Relaxed structures from a DFT study of S on C's site at the single Shockley stacking fault (4,2) on (0001) in SiC (P63mc)

They can include metastable forms and reference structures, such as a clean host or a free molecule. Learned potentials proposed many of the starting structures, and made any amorphous part.

A guest at one site (C143SSi144), relaxed in r2SCAN:
288
Lattice="9.2357 -5.3322 0 0 10.6644 0 -1.5393 -0.8887 30.214" pbc="T T T"
Si 4.622 -2.665 0.002
Si 6.158 0.007 0.011
Si 4.612 2.663 -0.002
Si 0.003 5.336 0.002
Si 3.085 5.329 0.011
C 4.626 -2.665 1.895
C 7.684 -2.632 1.893
S -0.054 -0.031 1.925
C 3.11 -0.003 1.892
C 6.154 0.015 1.9
C 4.58 2.645 1.871
C 7.711 2.609 1.862
C 1.553 2.695 1.892
C 0.005 5.339 1.895
C 3.09 5.322 1.9
C 6.114 5.373 1.862
C 1.562 7.971 1.892
Si 6.156 -3.555 2.531
Si 4.654 -0.892 2.532
Si 7.686 -0.846 2.531
Si 3.079 1.778 2.533
Si 1.554 4.477 2.532
Si -0.001 7.109 2.531
Si 3.11 7.079 2.531
Si 1.753 -1.012 2.613
Si 6.132 1.827 2.564
Si 0 2.024 2.613
Si 4.648 4.398 2.564
Si 7.175 4.143 2.753
C 6.158 -3.56 4.416
C 1.56 -0.897 4.441
C 4.62 -0.898 4.416
C 7.698 -0.887 4.416
C 6.149 1.736 4.444
C 0.003 1.8 4.441
C 3.08 1.778 4.418
C 1.532 4.45 4.416
C 4.578 4.457 4.444
C -0.004 7.113 4.416
C 3.08 7.11 4.416
C 7.716 4.455 4.491
Si 6.161 -1.776 5.047
Si 6.131 3.54 4.994
Si 1.542 6.224 5.047
Si 7.696 -4.442 5.061
Si 3.102 -1.793 5.065
Si 1.548 0.894 5.052
Si 4.621 0.874 5.059
Si 7.685 0.884 5.056
Si -0.002 3.583 5.065
Si 3.067 3.566 5.059
Si 4.608 6.214 5.056
Si 0.001 8.886 5.061
C 7.693 -4.438 6.94
C 3.082 -1.782 6.943
C 6.157 -1.777 6.933
C 1.535 0.887 6.932
C 4.609 0.885 6.941
C 7.699 0.889 6.939
C 3.071 3.549 6.941
C 6.145 3.548 6.926
C -0.002 3.56 6.943
C 1.54 6.221 6.933
C 4.619 6.223 6.939
C 0.003 8.882 6.94
Si 4.623 -2.67 7.571
Si 7.692 -2.665 7.57
Si -0.005 -0.003 7.56
Si 3.076 0 7.569
Si 6.155 0.002 7.561
Si 1.538 2.665 7.569
Si 4.616 2.665 7.565
Si 7.686 2.669 7.559
Si 0 5.339 7.571
Si 3.079 5.33 7.561
Si 6.154 5.322 7.559
Si 1.538 7.994 7.569
C 4.618 -2.666 9.461
C 7.695 -2.665 9.46
C -0.002 -0.001 9.455
C 3.074 -0.002 9.46
C 6.155 0 9.456
C 1.535 2.664 9.46
C 4.614 2.664 9.46
C 7.694 2.666 9.456
C 0 5.332 9.461
C 3.077 5.331 9.456
C 6.156 5.33 9.456
C 1.54 7.996 9.46
Si 7.694 -4.445 10.078
Si 3.077 -1.779 10.083
Si 6.156 -1.776 10.082
Si 1.536 0.887 10.081
Si 4.615 0.888 10.08
Si 7.694 0.89 10.079
Si -0.002 3.555 10.083
Si 3.077 3.553 10.08
Si 6.154 3.553 10.079
Si 1.54 6.22 10.082
Si 4.618 6.219 10.079
Si -0.003 8.886 10.078
C 7.695 -4.444 11.967
C 3.077 -1.778 11.97
C 6.156 -1.778 11.969
C 1.537 0.888 11.969
C 4.616 0.887 11.968
C 7.695 0.888 11.968
C -0.001 3.554 11.97
C 3.076 3.554 11.968
C 6.155 3.554 11.968
C 1.538 6.22 11.969
C 4.616 6.22 11.968
C -0.001 8.887 11.967
Si 6.156 -3.556 12.591
Si 1.537 -0.89 12.592
Si 4.617 -0.889 12.593
Si 7.695 -0.889 12.593
Si -0.002 1.776 12.592
Si 3.077 1.777 12.592
Si 6.155 1.777 12.592
Si 1.538 4.443 12.593
Si 4.616 4.442 12.592
Si 7.695 4.443 12.591
Si -0.002 7.109 12.591
Si 3.078 7.108 12.593
C 6.156 -3.555 14.48
C 1.538 -0.889 14.481
C 4.617 -0.889 14.481
C 7.695 -0.889 14.481
C -0.001 1.777 14.481
C 3.077 1.777 14.481
C 6.156 1.777 14.481
C 1.538 4.443 14.481
C 4.617 4.443 14.481
C 7.695 4.443 14.48
C -0.001 7.109 14.48
C 3.078 7.109 14.481
Si 4.617 -2.667 15.104
Si 7.695 -2.667 15.104
Si -0.001 -0.001 15.104
Si 3.077 -0.001 15.104
Si 6.156 0 15.104
Si 1.538 2.666 15.104
Si 4.617 2.666 15.104
Si 7.695 2.666 15.104
Si -0.001 5.332 15.104
Si 3.078 5.332 15.104
Si 6.156 5.332 15.104
Si 1.538 7.998 15.104
C 4.617 -2.667 16.992
C 7.696 -2.666 16.992
C -0.001 0 16.992
C 3.078 0 16.992
C 6.156 0 16.992
C 1.538 2.666 16.992
C 4.617 2.666 16.992
C 7.696 2.666 16.992
C -0.001 5.332 16.992
C 3.078 5.332 16.992
C 6.156 5.332 16.992
C 1.538 7.998 16.992
Si 7.696 -4.444 17.62
Si 3.078 -1.778 17.62
Si 6.156 -1.778 17.62
Si 1.539 0.888 17.62
Si 4.617 0.888 17.62
Si 7.696 0.888 17.62
Si -0.001 3.554 17.62
Si 3.078 3.554 17.62
Si 6.156 3.554 17.62
Si 1.539 6.221 17.62
Si 4.617 6.221 17.62
Si -0.001 8.887 17.62
C 7.696 -4.444 19.514
C 3.078 -1.778 19.513
C 6.157 -1.778 19.514
C 1.539 0.889 19.514
C 4.617 0.888 19.514
C 7.696 0.888 19.514
C 0 3.555 19.513
C 3.078 3.555 19.514
C 6.157 3.555 19.514
C 1.539 6.221 19.514
C 4.617 6.221 19.514
C 0 8.887 19.514
Si 4.617 -2.666 20.135
Si 7.696 -2.666 20.135
Si 0 0 20.135
Si 3.078 0 20.135
Si 6.157 0 20.135
Si 1.539 2.666 20.134
Si 4.617 2.666 20.135
Si 7.696 2.666 20.134
Si 0 5.332 20.135
Si 3.078 5.332 20.135
Si 6.157 5.332 20.134
Si 1.539 7.998 20.135
C 4.618 -2.666 22.022
C 7.696 -2.665 22.022
C 0 0 22.022
C 3.079 0 22.022
C 6.157 0 22.022
C 1.539 2.666 22.022
C 4.617 2.666 22.022
C 7.696 2.666 22.022
C 0 5.332 22.022
C 3.078 5.332 22.022
C 6.157 5.333 22.022
C 1.54 7.998 22.022
Si 7.696 4.443 22.649
Si 6.157 -3.554 22.65
Si 1.54 -0.889 22.65
Si 4.618 -0.888 22.652
Si 7.697 -0.887 22.651
Si 0 1.778 22.65
Si 3.077 1.777 22.651
Si 6.157 1.777 22.65
Si 1.54 4.443 22.652
Si 4.617 4.443 22.65
Si 0.001 7.109 22.65
Si 3.08 7.109 22.651
C 6.158 -3.553 24.544
C 1.54 -0.89 24.544
C 4.618 -0.888 24.546
C 7.697 -0.885 24.545
C -0.001 1.779 24.544
C 3.076 1.776 24.544
C 6.156 1.777 24.544
C 1.54 4.443 24.546
C 4.617 4.443 24.544
C 7.696 4.443 24.542
C 0.002 7.109 24.544
C 3.082 7.109 24.545
Si 4.619 -2.664 25.169
Si 7.697 -2.661 25.163
Si 0 0 25.16
Si 3.078 0 25.169
Si 6.157 0.001 25.169
Si 1.539 2.666 25.169
Si 4.614 2.664 25.163
Si 7.697 2.665 25.161
Si 0.002 5.332 25.169
Si 3.079 5.332 25.169
Si 6.156 5.333 25.161
Si 1.544 7.996 25.163
C -0.001 0 27.049
C 4.609 2.661 27.049
C 7.697 2.665 27.05
C 6.156 5.334 27.05
C 4.621 -2.663 27.057
C 7.697 -2.655 27.052
C 3.077 -0.001 27.058
C 6.157 0.003 27.058
C 1.538 2.665 27.058
C 0.004 5.333 27.057
C 3.081 5.331 27.058
C 1.549 7.993 27.052
Si 7.696 -4.428 27.653
Si 3.083 -1.776 27.687
Si 6.156 -1.771 27.688
Si 1.538 0.888 27.681
Si 4.616 0.887 27.687
Si 7.7 0.886 27.681
Si 6.144 3.547 27.655
Si 0.003 3.559 27.687
Si 3.076 3.554 27.687
Si 1.544 6.217 27.688
Si 4.618 6.225 27.681
Si 0.013 8.879 27.653
C 7.696 -4.424 29.55
C 6.144 3.547 29.545
C 0.016 8.877 29.55
C 3.082 -1.777 29.577
C 6.159 -1.771 29.577
C 1.533 0.885 29.57
C 4.616 0.891 29.572
C 7.702 0.888 29.568
C 0.002 3.557 29.577
C 3.08 3.553 29.572
C 1.545 6.219 29.577
C 4.62 6.227 29.568
Si 7.698 4.444 29.976
Si 6.149 -3.543 30.206
Si 1.55 -0.887 30.206
Si 0.007 1.786 30.206
Si 6.161 1.767 30.208
Si 4.61 4.452 30.208
Si 0.006 7.097 30.206

A guest at one site (C143SSi144), relaxed in r2SCAN:
288
Lattice="9.2357 -5.3322 0 0 10.6644 0 -1.5393 -0.8887 30.214" pbc="T T T"
C 4.623 -2.674 1.895
C 7.673 -2.643 1.893
S -0.009 -0.007 1.886
C 3.109 0.002 1.893
C 6.153 -0.004 1.889
C 7.68 2.63 1.894
C 1.557 2.69 1.893
C 4.606 2.658 1.894
C -0.003 5.339 1.895
C 3.074 5.329 1.889
C 6.119 5.334 1.894
C 1.548 7.965 1.892
Si 6.148 -3.556 2.538
Si 4.643 -0.904 2.532
Si 7.69 -0.86 2.532
Si 3.08 1.777 2.538
Si 6.13 1.755 2.533
Si 4.586 4.429 2.533
Si 1.54 4.471 2.532
Si -0.004 7.1 2.538
Si 3.101 7.088 2.532
Si 1.785 -1.034 2.63
Si -0.002 2.061 2.63
Si 7.435 4.292 2.635
C 6.155 -3.558 4.42
C 1.549 -0.9 4.447
C 4.621 -0.894 4.418
C 7.692 -0.886 4.417
C -0.004 1.789 4.447
C 3.076 1.774 4.419
C 6.148 1.769 4.417
C 1.537 4.447 4.418
C 4.607 4.438 4.417
C -0.003 7.107 4.42
C 3.08 7.102 4.417
C 7.679 4.432 4.451
Si 7.689 -4.442 5.061
Si 3.1 -1.796 5.064
Si 6.16 -1.773 5.055
Si 1.541 0.889 5.058
Si 4.62 0.88 5.055
Si 7.684 0.885 5.052
Si 6.127 3.536 5.064
Si -0.004 3.58 5.064
Si 3.073 3.559 5.055
Si 1.546 6.22 5.055
Si 4.61 6.21 5.052
Si -0.001 8.878 5.061
C 7.694 -4.444 6.936
C 3.084 -1.782 6.941
C 6.158 -1.78 6.935
C 1.54 0.888 6.934
C 4.615 0.886 6.935
C 7.696 0.889 6.934
C 6.151 3.55 6.941
C 0 3.56 6.941
C 3.076 3.552 6.935
C 1.538 6.221 6.935
C 4.619 6.219 6.934
C -0.001 8.884 6.935
Si 4.625 -2.671 7.573
Si 7.694 -2.667 7.569
Si -0.001 -0.002 7.561
Si 3.081 0 7.571
Si 6.156 -0.001 7.563
Si 1.541 2.666 7.571
Si 4.61 2.661 7.572
Si 7.696 2.663 7.571
Si 0 5.339 7.573
Si 3.078 5.33 7.563
Si 6.156 5.332 7.571
Si 1.539 7.995 7.569
C 4.621 -2.667 9.46
C 7.699 -2.666 9.458
C 0.002 0 9.453
C 3.08 -0.001 9.458
C 6.159 0 9.455
C 1.54 2.666 9.458
C 4.618 2.665 9.46
C 7.697 2.666 9.458
C 0.002 5.333 9.46
C 3.08 5.332 9.455
C 6.159 5.331 9.458
C 1.541 7.999 9.458
Si 7.699 -4.444 10.083
Si 3.08 -1.778 10.085
Si 6.16 -1.777 10.084
Si 1.54 0.888 10.084
Si 4.619 0.888 10.084
Si 7.697 0.889 10.085
Si 0.001 3.555 10.085
Si 3.08 3.555 10.084
Si 6.158 3.554 10.085
Si 1.542 6.221 10.084
Si 4.619 6.22 10.085
Si 0.002 8.887 10.083
C 7.698 -4.444 11.968
C 3.08 -1.778 11.969
C 6.159 -1.777 11.968
C 1.54 0.888 11.967
C 4.619 0.888 11.968
C 7.697 0.888 11.968
C 0.001 3.555 11.969
C 3.08 3.555 11.968
C 6.158 3.554 11.969
C 1.541 6.221 11.968
C 4.619 6.22 11.968
C 0.001 8.887 11.968
Si 6.158 -3.555 12.595
Si 1.541 -0.889 12.595
Si 4.619 -0.889 12.596
Si 7.698 -0.889 12.596
Si 0.002 1.777 12.595
Si 3.079 1.777 12.595
Si 6.158 1.777 12.596
Si 1.54 4.443 12.596
Si 4.619 4.443 12.596
Si 7.697 4.443 12.596
Si 0.001 7.109 12.595
Si 3.08 7.109 12.596
C 6.159 -3.555 14.48
C 1.541 -0.889 14.481
C 4.619 -0.889 14.481
C 7.698 -0.889 14.481
C 0.001 1.777 14.481
C 3.08 1.777 14.48
C 6.158 1.777 14.481
C 1.541 4.443 14.481
C 4.619 4.443 14.481
C 7.698 4.443 14.481
C 0.001 7.109 14.48
C 3.08 7.109 14.481
Si 4.62 -2.666 15.106
Si 7.697 -2.667 15.106
Si 0.001 0 15.107
Si 3.08 0 15.106
Si 6.158 0 15.107
Si 1.541 2.666 15.106
Si 4.619 2.666 15.107
Si 7.698 2.666 15.106
Si 0.002 5.332 15.106
Si 3.08 5.332 15.107
Si 6.159 5.332 15.106
Si 1.54 7.998 15.106
C 4.619 -2.667 16.992
C 7.698 -2.666 16.992
C 0.001 0 16.992
C 3.08 0 16.992
C 6.159 0 16.992
C 1.541 2.666 16.992
C 4.619 2.666 16.992
C 7.698 2.666 16.992
C 0.001 5.332 16.992
C 3.08 5.332 16.992
C 6.158 5.332 16.992
C 1.541 7.998 16.992
Si 7.698 -4.444 17.622
Si 3.08 -1.778 17.622
Si 6.158 -1.778 17.622
Si 1.541 0.888 17.622
Si 4.619 0.888 17.622
Si 7.698 0.888 17.622
Si 0.001 3.555 17.622
Si 3.08 3.555 17.622
Si 6.158 3.554 17.622
Si 1.541 6.22 17.622
Si 4.619 6.221 17.622
Si 0.001 8.887 17.622
C 7.698 -4.444 19.514
C 3.08 -1.778 19.514
C 6.158 -1.778 19.514
C 1.541 0.888 19.515
C 4.619 0.888 19.514
C 7.698 0.888 19.515
C 0.001 3.555 19.514
C 3.08 3.554 19.514
C 6.158 3.554 19.514
C 1.541 6.22 19.514
C 4.619 6.221 19.515
C 0.001 8.887 19.514
Si 4.619 -2.666 20.137
Si 7.698 -2.666 20.136
Si 0.001 0 20.137
Si 3.08 0 20.137
Si 6.158 0 20.137
Si 1.541 2.666 20.137
Si 4.619 2.666 20.136
Si 7.698 2.666 20.137
Si 0.002 5.332 20.137
Si 3.08 5.332 20.137
Si 6.158 5.332 20.137
Si 1.541 7.998 20.136
C 4.62 -2.666 22.024
C 7.698 -2.665 22.022
C 0.002 0 22.023
C 3.081 0 22.024
C 6.158 0 22.023
C 1.541 2.667 22.024
C 4.619 2.665 22.022
C 7.698 2.666 22.024
C 0.002 5.332 22.024
C 3.08 5.332 22.023
C 6.159 5.332 22.024
C 1.542 7.998 22.022
Si 6.16 -3.553 22.653
Si 1.542 -0.89 22.653
Si 4.62 -0.889 22.656
Si 7.698 -0.887 22.653
Si 0.001 1.778 22.653
Si 3.08 1.777 22.654
Si 6.158 1.777 22.653
Si 1.541 4.444 22.656
Si 4.619 4.442 22.653
Si 7.699 4.444 22.654
Si 0.003 7.109 22.653
Si 3.081 7.109 22.653
C 6.161 -3.552 24.546
C 1.543 -0.891 24.545
C 7.699 -0.885 24.545
C 0.001 1.78 24.545
C 3.079 1.776 24.547
C 6.157 1.777 24.545
C 4.619 4.441 24.545
C 7.699 4.444 24.547
C 0.006 7.11 24.546
C 3.084 7.108 24.545
C 4.621 -0.888 24.551
C 1.542 4.444 24.551
Si 4.621 -2.668 25.172
Si 7.7 -2.66 25.164
Si 0.007 0.003 25.163
Si 3.078 -0.001 25.172
Si 6.161 0.003 25.173
Si 1.539 2.664 25.172
Si 4.617 2.664 25.165
Si 7.698 2.661 25.163
Si 0.001 5.334 25.172
Si 3.084 5.333 25.173
Si 6.155 5.334 25.163
Si 1.547 7.997 25.164
C 4.622 -2.667 27.062
C 7.699 -2.656 27.052
C 0.006 0.002 27.053
C 3.079 -0.002 27.062
C 6.158 0.002 27.064
C 1.539 2.666 27.062
C 4.61 2.661 27.055
C 7.698 2.66 27.051
C 0.003 5.334 27.062
C 3.081 5.33 27.064
C 6.154 5.335 27.051
C 1.551 7.994 27.052
Si 6.153 3.551 27.647
Si 7.695 -4.435 27.65
Si 3.088 -1.776 27.681
Si 6.154 -1.775 27.685
Si 1.544 0.89 27.675
Si 4.614 0.882 27.685
Si 7.7 0.888 27.676
Si 0.007 3.56 27.681
Si 3.072 3.553 27.685
Si 1.541 6.215 27.685
Si 4.62 6.222 27.676
Si 0.007 8.88 27.65
C 7.697 -4.412 29.551
C 3.08 -1.782 29.577
C 6.159 -1.775 29.578
C 1.536 0.886 29.579
C 4.614 0.887 29.579
C 7.695 0.89 29.58
C 6.13 3.538 29.551
C -0.002 3.557 29.577
C 3.076 3.551 29.579
C 1.543 6.22 29.578
C 4.62 6.218 29.58
C 0.028 8.87 29.551
Si 7.698 4.444 29.867
Si 6.154 -3.545 30.197
Si 1.549 -0.893 30.2
Si 4.618 -0.89 30.198
Si 7.694 -0.891 30.21
Si 0.001 1.786 30.2
Si 3.079 1.777 30.206
Si 6.146 1.765 30.201
Si 1.54 4.443 30.198
Si 4.603 4.438 30.201
Si 0.008 7.1 30.197
Si 3.076 7.107 30.21
